Relaxed structures from a DFT study of MoOF2 adsorbed on Mo(321)

They can include metastable forms and reference structures, such as a clean host or a free molecule. Learned potentials proposed many of the starting structures, and made any amorphous part.

A slab (F2Mo67O), relaxed in rev-vdW-DF2 with the first 30 atoms held:
70
Lattice="9.9571 0 0 -1.9914 11.1768 0 0 0 25" pbc="T T F"
Mo 0 0 6
Mo 7.966 1.863 6
Mo 5.974 3.726 6
Mo 3.983 5.588 6
Mo 1.991 7.451 6
Mo 0 9.314 6
Mo 2.987 0.532 6.841
Mo 0.996 2.395 6.841
Mo 8.961 4.258 6.841
Mo 6.97 6.121 6.841
Mo 4.978 7.983 6.841
Mo 2.987 9.846 6.841
Mo 5.974 1.065 7.683
Mo 3.983 2.927 7.683
Mo 1.991 4.79 7.683
Mo 0 6.653 7.683
Mo 7.966 8.516 7.683
Mo 5.974 10.379 7.683
Mo 8.961 1.597 8.525
Mo 6.97 3.46 8.525
Mo 4.978 5.322 8.525
Mo 2.987 7.185 8.525
Mo 0.996 9.048 8.525
Mo -0.996 10.911 8.525
Mo 3.983 0.266 9.366
Mo 1.991 2.129 9.366
Mo 0 3.992 9.366
Mo 7.966 5.854 9.366
Mo 5.974 7.717 9.366
Mo 3.983 9.58 9.366
Mo 6.985 0.795 10.223
Mo 4.987 2.652 10.177
Mo 3.003 4.527 10.218
Mo 1.016 6.382 10.216
Mo -0.979 8.242 10.216
Mo 6.994 10.106 10.216
Mo 0.032 1.318 11.072
Mo 8.014 3.178 11.071
Mo 6.015 5.027 11.068
Mo 4.031 6.899 11.065
Mo 2.032 8.76 11.067
Mo 0.044 10.62 11.066
Mo 3.008 1.864 11.856
Mo 1.034 3.709 11.907
Mo -0.959 5.543 11.923
Mo 7.009 7.421 11.911
Mo 5.023 9.293 11.903
Mo 3.019 11.17 11.915
Mo 5.987 2.4 12.732
Mo 3.973 4.233 12.738
Mo 8.026 0.512 12.823
Mo 2 6.14 12.778
Mo 0.014 7.966 12.758
Mo 7.987 9.837 12.771
Mo 1.044 1.073 13.469
Mo 4.934 6.697 13.479
Mo 2.951 8.532 13.494
Mo 0.985 10.402 13.472
Mo 8.993 2.893 13.579
Mo 6.901 4.846 13.589
Mo 2.042 3.432 14.234
Mo 0.027 5.336 14.219
Mo 7.962 7.176 14.219
Mo 5.946 9.031 14.246
Mo 3.933 1.63 14.332
Mo 4.036 10.866 14.281
Mo 6.802 2.22 15.06
F 6.429 4.225 15.613
O 5.318 1.061 15.676
F 8.65 2.879 15.685

A slab (F2Mo67O), relaxed in rev-vdW-DF2 with the first 30 atoms held:
70
Lattice="9.9571 0 0 -1.9914 11.1768 0 0 0 25" pbc="T T F"
Mo 0 0 6
Mo 7.966 1.863 6
Mo 5.974 3.726 6
Mo 3.983 5.588 6
Mo 1.991 7.451 6
Mo 0 9.314 6
Mo 2.987 0.532 6.841
Mo 0.996 2.395 6.841
Mo 8.961 4.258 6.841
Mo 6.97 6.121 6.841
Mo 4.978 7.983 6.841
Mo 2.987 9.846 6.841
Mo 5.974 1.065 7.683
Mo 3.983 2.927 7.683
Mo 1.991 4.79 7.683
Mo 0 6.653 7.683
Mo 7.966 8.516 7.683
Mo 5.974 10.379 7.683
Mo 8.961 1.597 8.525
Mo 6.97 3.46 8.525
Mo 4.978 5.322 8.525
Mo 2.987 7.185 8.525
Mo 0.996 9.048 8.525
Mo -0.996 10.911 8.525
Mo 3.983 0.266 9.366
Mo 1.991 2.129 9.366
Mo 0 3.992 9.366
Mo 7.966 5.854 9.366
Mo 5.974 7.717 9.366
Mo 3.983 9.58 9.366
Mo 6.992 0.79 10.218
Mo 4.994 2.652 10.222
Mo 3 4.515 10.2
Mo 1.004 6.381 10.218
Mo -0.974 8.248 10.223
Mo 6.988 10.104 10.216
Mo 4.008 6.908 11.047
Mo 0.047 1.305 11.075
Mo 8.008 3.168 11.057
Mo 6.007 5.035 11.076
Mo 2.034 8.76 11.066
Mo 0.044 10.623 11.069
Mo 3.022 1.852 11.925
Mo 1.008 3.721 11.88
Mo -0.946 5.589 11.901
Mo 7.002 7.421 11.922
Mo 5.015 9.293 11.914
Mo 3.025 11.146 11.904
Mo 3.971 4.281 12.74
Mo 1.993 6.133 12.745
Mo 7.997 0.524 12.77
Mo 6.001 2.373 12.832
Mo 0.003 8.011 12.802
Mo 7.992 9.831 12.774
Mo 0.994 1.079 13.483
Mo 8.98 2.932 13.482
Mo 6.997 4.706 13.507
Mo 2.966 8.514 13.494
Mo 0.962 10.403 13.492
Mo 4.905 6.68 13.575
Mo 0.031 5.291 14.218
Mo 7.86 7.156 14.228
Mo 5.947 9.127 14.228
Mo 3.935 10.914 14.246
Mo 4.054 1.562 14.276
Mo 1.97 3.544 14.277
O 6.167 5.827 15.022
Mo 4.865 4.254 15.129
F 3.366 2.796 15.867
F 4.491 4.897 16.886

A slab (F2Mo67O), relaxed in rev-vdW-DF2 with the first 30 atoms held:
70
Lattice="9.9571 0 0 -1.9914 11.1768 0 0 0 25" pbc="T T F"
Mo 0 0 6
Mo 7.966 1.863 6
Mo 5.974 3.726 6
Mo 3.983 5.588 6
Mo 1.991 7.451 6
Mo 0 9.314 6
Mo 2.987 0.532 6.841
Mo 0.996 2.395 6.841
Mo 8.961 4.258 6.841
Mo 6.97 6.121 6.841
Mo 4.978 7.983 6.841
Mo 2.987 9.846 6.841
Mo 5.974 1.065 7.683
Mo 3.983 2.927 7.683
Mo 1.991 4.79 7.683
Mo 0 6.653 7.683
Mo 7.966 8.516 7.683
Mo 5.974 10.379 7.683
Mo 8.961 1.597 8.525
Mo 6.97 3.46 8.525
Mo 4.978 5.322 8.525
Mo 2.987 7.185 8.525
Mo 0.996 9.048 8.525
Mo -0.996 10.911 8.525
Mo 3.983 0.266 9.366
Mo 1.991 2.129 9.366
Mo 0 3.992 9.366
Mo 7.966 5.854 9.366
Mo 5.974 7.717 9.366
Mo 3.983 9.58 9.366
Mo 6.99 0.794 10.223
Mo 4.985 2.65 10.195
Mo 2.997 4.515 10.22
Mo 1.017 6.392 10.214
Mo -0.979 8.246 10.216
Mo 6.99 10.108 10.215
Mo 0.045 1.318 11.069
Mo 7.993 3.174 11.083
Mo 6.009 5.033 11.06
Mo 4.026 6.896 11.063
Mo 2.03 8.757 11.065
Mo 0.044 10.625 11.072
Mo 3.009 1.861 11.912
Mo 1.025 3.744 11.856
Mo -0.961 5.563 11.923
Mo 7.006 7.433 11.906
Mo 5.01 9.286 11.906
Mo 3.028 11.142 11.894
Mo 3.972 4.268 12.741
Mo 7.982 0.493 12.825
Mo 5.971 2.388 12.775
Mo 1.995 6.123 12.791
Mo 0.029 7.971 12.769
Mo 7.999 9.839 12.759
Mo 1.002 1.085 13.459
Mo 9.014 2.883 13.523
Mo 4.955 6.644 13.484
Mo 2.958 8.56 13.504
Mo 1.01 10.406 13.488
Mo 6.907 4.859 13.593
Mo 3.949 1.606 14.245
Mo 0.009 5.282 14.225
Mo 7.922 7.273 14.227
Mo 5.936 9.008 14.238
Mo 1.984 3.514 14.297
Mo 4.042 10.859 14.321
Mo 6.948 2.239 15.028
O 8.047 3.891 15.082
F 3.128 2.718 15.858
F 6.243 0.689 16.2

A slab (F2Mo67O), relaxed in rev-vdW-DF2 with the first 30 atoms held:
70
Lattice="9.9571 0 0 -1.9914 11.1768 0 0 0 25" pbc="T T F"
Mo 0 0 6
Mo 7.966 1.863 6
Mo 5.974 3.726 6
Mo 3.983 5.588 6
Mo 1.991 7.451 6
Mo 0 9.314 6
Mo 2.987 0.532 6.841
Mo 0.996 2.395 6.841
Mo 8.961 4.258 6.841
Mo 6.97 6.121 6.841
Mo 4.978 7.983 6.841
Mo 2.987 9.846 6.841
Mo 5.974 1.065 7.683
Mo 3.983 2.927 7.683
Mo 1.991 4.79 7.683
Mo 0 6.653 7.683
Mo 7.966 8.516 7.683
Mo 5.974 10.379 7.683
Mo 8.961 1.597 8.525
Mo 6.97 3.46 8.525
Mo 4.978 5.322 8.525
Mo 2.987 7.185 8.525
Mo 0.996 9.048 8.525
Mo -0.996 10.911 8.525
Mo 3.983 0.266 9.366
Mo 1.991 2.129 9.366
Mo 0 3.992 9.366
Mo 7.966 5.854 9.366
Mo 5.974 7.717 9.366
Mo 3.983 9.58 9.366
Mo 6.992 0.798 10.216
Mo 5.001 2.655 10.219
Mo 3.009 4.517 10.213
Mo 1.011 6.382 10.212
Mo -0.983 8.248 10.176
Mo 6.986 10.115 10.214
Mo 0.048 1.308 11.061
Mo 8.007 3.176 11.068
Mo 6.015 5.033 11.073
Mo 4.012 6.907 11.081
Mo 2.042 8.755 11.066
Mo 0.04 10.615 11.059
Mo 6.987 7.448 11.849
Mo 3.026 1.838 11.903
Mo 1.028 3.702 11.917
Mo -0.99 5.583 11.894
Mo 5.009 9.303 11.908
Mo 3.025 11.14 11.912
Mo 0.008 7.978 12.735
Mo 7.972 9.825 12.725
Mo 7.989 0.557 12.765
Mo 6 2.392 12.765
Mo 4.007 4.242 12.768
Mo 2.011 6.083 12.764
Mo 0.975 1.076 13.48
Mo 8.944 2.935 13.488
Mo 6.984 4.826 13.491
Mo 5.027 6.656 13.461
Mo 0.989 10.371 13.522
Mo 2.971 8.523 13.625
Mo 3.966 1.567 14.222
Mo 2.011 3.389 14.247
Mo 5.971 9.046 14.208
Mo 3.972 10.921 14.221
Mo 0.111 5.285 14.311
Mo 7.936 7.297 14.347
Mo 0.708 7.736 15.151
F 2.674 7.814 15.649
O -1.023 8.034 15.818
F 0.622 5.783 16.245

A slab (F2Mo67O), relaxed in rev-vdW-DF2 with the first 30 atoms held:
70
Lattice="9.9571 0 0 -1.9914 11.1768 0 0 0 25" pbc="T T F"
Mo 0 0 6
Mo 7.966 1.863 6
Mo 5.974 3.726 6
Mo 3.983 5.588 6
Mo 1.991 7.451 6
Mo 0 9.314 6
Mo 2.987 0.532 6.841
Mo 0.996 2.395 6.841
Mo 8.961 4.258 6.841
Mo 6.97 6.121 6.841
Mo 4.978 7.983 6.841
Mo 2.987 9.846 6.841
Mo 5.974 1.065 7.683
Mo 3.983 2.927 7.683
Mo 1.991 4.79 7.683
Mo 0 6.653 7.683
Mo 7.966 8.516 7.683
Mo 5.974 10.379 7.683
Mo 8.961 1.597 8.525
Mo 6.97 3.46 8.525
Mo 4.978 5.322 8.525
Mo 2.987 7.185 8.525
Mo 0.996 9.048 8.525
Mo -0.996 10.911 8.525
Mo 3.983 0.266 9.366
Mo 1.991 2.129 9.366
Mo 0 3.992 9.366
Mo 7.966 5.854 9.366
Mo 5.974 7.717 9.366
Mo 3.983 9.58 9.366
Mo 6.984 0.792 10.209
Mo 4.989 2.656 10.221
Mo 3.006 4.511 10.209
Mo 1.024 6.377 10.221
Mo -0.976 8.251 10.199
Mo 6.986 10.113 10.207
Mo 2.041 8.751 11.05
Mo 0.033 1.314 11.066
Mo 8.009 3.183 11.077
Mo 6.01 5.024 11.067
Mo 4.027 6.885 11.075
Mo 0.032 10.623 11.072
Mo 3.013 1.86 11.896
Mo 1.041 3.715 11.909
Mo -0.947 5.582 11.882
Mo 7.011 7.427 11.914
Mo 5.015 9.317 11.879
Mo 2.999 11.149 11.929
Mo 7.993 0.507 12.776
Mo 6.035 2.299 12.765
Mo 3.985 4.223 12.815
Mo 2.006 6.094 12.754
Mo 0.02 7.987 12.762
Mo 7.966 9.838 12.752
Mo 0.904 10.359 13.433
Mo 0.968 1.101 13.493
Mo 8.942 2.953 13.503
Mo 6.977 4.788 13.524
Mo 4.956 6.791 13.534
Mo 2.972 8.524 13.476
Mo -0.049 5.321 14.204
Mo 8.013 7.189 14.219
Mo 5.942 9.062 14.228
Mo 1.961 3.372 14.29
Mo 3.921 10.787 14.296
Mo 3.941 1.641 14.365
O 5.062 5.048 14.578
Mo 5.592 3.264 15.202
F 4.719 0.278 15.856
F 6.42 2.454 16.673
